Relaxed structures: Im-3m Ta(100) on P4/mbm YB4(001)

9 cells of Ta(100) on 2 of YB4(001), with [010] along [110]; the film is strained by +1.6% and +1.6% in the plane and −2.1% along its normal. The learned potential PET-MAD placed the film on the substrate, for up to three pairs of terminations. DFT then relaxed up to 6 Å on each side of the interface, with the rest of the substrate held and the rest of the film rigid, and the same atoms of each slab alone.

The interface (B96Ta63Y24), relaxed in r2SCAN+rVV10:
183
Lattice="7.0959 7.0959 0 -7.0959 7.0959 0 0 0 34.56" pbc="T T F"
Y -1.315 2.237 6.635
Y 1.307 4.857 6.633
Y -2.24 5.792 6.636
Y 4.856 5.792 6.636
Y -4.859 8.409 6.632
Y 2.237 8.409 6.632
Y -1.315 9.333 6.635
Y 1.307 11.953 6.633
B 3.546 3.547 7.106
B -0.002 7.094 7.105
B 7.094 7.094 7.105
B 3.546 10.643 7.106
B 0.276 1.232 8.422
B 0.629 2.913 8.433
B 2.311 3.272 8.422
B -2.316 3.823 8.423
B -0.634 4.178 8.431
B -3.825 4.781 8.421
B 3.271 4.781 8.421
B -0.276 5.86 8.424
B -4.18 6.463 8.432
B 2.916 6.463 8.432
B -5.863 6.819 8.424
B 1.233 6.819 8.424
B -1.234 7.37 8.424
B 5.862 7.37 8.424
B -2.916 7.728 8.434
B 4.18 7.728 8.434
B 0.276 8.328 8.422
B -3.273 9.409 8.426
B 3.822 9.409 8.426
B 0.629 10.009 8.433
B 2.311 10.368 8.422
B -2.316 10.919 8.423
B -0.634 11.274 8.431
B -0.276 12.956 8.424
B -3.549 3.548 9.63
B 3.547 3.548 9.63
B -7.095 7.094 9.631
B 0.001 7.094 9.631
Y -1.302 2.245 10.425
Y 1.296 4.843 10.423
Y -2.249 5.796 10.425
Y 4.847 5.796 10.425
Y -4.849 8.394 10.424
Y 2.247 8.394 10.424
Y -1.302 9.341 10.425
Y 1.296 11.939 10.423
B 0.001 0 11.239
B -3.548 3.549 11.239
B 3.548 3.549 11.239
B 0.001 7.096 11.239
B 0.286 1.249 12.446
B 0.62 2.937 12.427
B 2.31 3.274 12.45
B -2.297 3.829 12.418
B -0.613 4.165 12.397
B -3.824 4.813 12.415
B 3.294 4.789 12.447
B -0.275 5.845 12.418
B -4.162 6.492 12.422
B 2.933 6.473 12.44
B 1.24 6.821 12.428
B -1.257 7.373 12.419
B -2.936 7.717 12.423
B 4.177 7.72 12.434
B 0.259 8.342 12.437
B -3.277 9.396 12.449
B 3.821 9.41 12.432
B 0.622 10.024 12.441
B 2.302 10.39 12.44
B -5.839 6.839 12.453
B 5.864 7.364 12.451
B -2.296 10.907 12.458
B -0.613 11.266 12.486
B -0.253 12.951 12.465
B -3.54 3.603 13.618
B -0.041 7.084 13.622
B -7.06 7.113 13.68
B -3.538 10.624 13.666
Y 2.228 8.406 14.301
Y -1.305 2.242 14.367
Y 1.329 4.867 14.369
Y -2.271 5.828 14.389
Y 4.908 5.784 14.412
Y -4.844 8.423 14.522
Y -1.298 9.329 14.481
Y 1.309 11.968 14.484
B -3.532 3.608 15.251
B -0.019 7.06 15.256
B -3.482 10.662 15.339
B -7.07 7.102 15.363
B -0.651 4.191 16.011
B 4.173 7.711 16.098
B 3.812 9.311 16.101
B -4.18 6.504 16.245
B 2.997 6.495 16.197
B 1.353 6.801 16.158
B -2.92 7.733 16.242
B 0.65 3.062 16.4
B 3.425 4.873 16.425
B 0.414 8.255 16.444
B 0.672 9.957 16.353
B 2.374 10.201 16.439
B 0.296 1.299 16.479
B 2.397 3.34 16.532
B -2.29 3.706 16.46
B -3.838 4.811 16.465
B -0.163 5.809 16.499
B -1.254 7.341 16.455
B 5.807 7.417 16.522
B -2.214 10.866 16.513
B -0.527 11.216 16.49
B -0.216 12.935 16.484
B -5.821 6.86 16.704
B -3.249 9.386 16.658
B -0.767 1.56 17.881
B 1.515 4.036 17.859
B -3.143 4.201 17.942
B -0.779 6.572 17.955
Ta -0.908 9.118 18.057
Ta -0.774 4.117 18.25
Ta 1.481 11.344 18.152
Ta 1.559 1.793 18.325
Ta -3.028 6.453 18.289
Ta 1.488 6.456 18.308
Ta 3.994 8.97 18.259
Ta 3.759 4.006 18.514
Ta 6.44 6.498 18.622
Ta 1.55 8.947 19.976
Ta -0.788 1.821 20.147
Ta -5.428 6.549 20.062
Ta 3.925 6.512 20.068
Ta -3.155 8.838 20.069
Ta -0.822 11.248 20.067
Ta -3.204 4.142 20.159
Ta 1.522 4.173 20.167
Ta -0.784 6.596 20.167
Ta 1.583 1.796 21.701
Ta -0.805 4.169 21.72
Ta 3.933 4.183 21.687
Ta -3.174 6.548 21.699
Ta 6.292 6.527 21.677
Ta 1.596 6.589 21.675
Ta 3.904 8.876 21.675
Ta -0.786 8.956 21.672
Ta 1.538 11.269 21.668
Ta -0.8 1.815 23.298
Ta -3.166 4.18 23.298
Ta 1.565 4.18 23.298
Ta -5.531 6.545 23.298
Ta -0.8 6.545 23.298
Ta 3.93 6.545 23.298
Ta -3.166 8.911 23.298
Ta 1.565 8.911 23.298
Ta -0.8 11.276 23.298
Ta 1.565 1.814 24.939
Ta -0.8 4.179 24.939
Ta 3.93 4.179 24.939
Ta -3.166 6.545 24.939
Ta 1.565 6.545 24.939
Ta 6.295 6.545 24.939
Ta -0.8 8.91 24.939
Ta 3.93 8.91 24.939
Ta 1.565 11.275 24.939
Ta -0.805 1.812 26.589
Ta -3.17 4.177 26.589
Ta 1.56 4.177 26.589
Ta -5.536 6.543 26.589
Ta -0.805 6.543 26.589
Ta 3.926 6.543 26.589
Ta -3.17 8.908 26.589
Ta 1.56 8.908 26.589
Ta -0.805 11.273 26.589
Ta 1.559 1.812 27.987
Ta -0.807 4.177 27.987
Ta 3.924 4.177 27.987
Ta -3.172 6.542 27.987
Ta 1.559 6.542 27.987
Ta 6.289 6.542 27.987
Ta -0.807 8.908 27.987
Ta 3.924 8.908 27.987
Ta 1.559 11.273 27.987

The strained slab of Im-3m Ta(100) alone (Ta63), relaxed in r2SCAN+rVV10:
63
Lattice="7.0959 7.0959 0 -7.0959 7.0959 0 0 0 22.4" pbc="T T F"
Ta 1.653 1.89 6.481
Ta -0.713 4.255 6.482
Ta 4.017 4.255 6.481
Ta -3.078 6.621 6.481
Ta 1.653 6.621 6.482
Ta 6.383 6.621 6.481
Ta -0.713 8.986 6.482
Ta 4.018 8.986 6.482
Ta 1.652 11.352 6.481
Ta -0.713 1.89 7.893
Ta -3.078 4.256 7.893
Ta 1.653 4.256 7.893
Ta -5.443 6.621 7.893
Ta -0.713 6.621 7.893
Ta 4.018 6.621 7.893
Ta -3.078 8.986 7.893
Ta 1.653 8.986 7.893
Ta -0.713 11.351 7.893
Ta 1.653 1.89 9.523
Ta -0.712 4.256 9.523
Ta 4.019 4.256 9.523
Ta -3.077 6.621 9.523
Ta 1.654 6.621 9.523
Ta 6.384 6.621 9.523
Ta -0.712 8.986 9.523
Ta 4.019 8.987 9.523
Ta 1.653 11.351 9.523
Ta -0.711 1.891 11.197
Ta -3.076 4.256 11.197
Ta 1.654 4.256 11.197
Ta -5.442 6.622 11.197
Ta -0.711 6.622 11.197
Ta 4.02 6.622 11.197
Ta -3.076 8.987 11.197
Ta 1.654 8.987 11.197
Ta -0.711 11.352 11.197
Ta 1.654 1.89 12.838
Ta -0.711 4.256 12.838
Ta 4.019 4.256 12.838
Ta -3.076 6.621 12.838
Ta 1.654 6.621 12.838
Ta 6.385 6.621 12.838
Ta -0.711 8.986 12.838
Ta 4.019 8.986 12.838
Ta 1.654 11.352 12.838
Ta -0.716 1.888 14.488
Ta -3.081 4.254 14.488
Ta 1.65 4.254 14.488
Ta -5.446 6.619 14.488
Ta -0.716 6.619 14.488
Ta 4.015 6.619 14.488
Ta -3.081 8.984 14.488
Ta 1.65 8.984 14.488
Ta -0.716 11.35 14.488
Ta 1.648 1.888 15.886
Ta -0.717 4.253 15.886
Ta 4.013 4.253 15.886
Ta -3.083 6.619 15.886
Ta 1.648 6.619 15.886
Ta 6.379 6.619 15.886
Ta -0.717 8.984 15.886
Ta 4.013 8.984 15.886
Ta 1.648 11.349 15.886
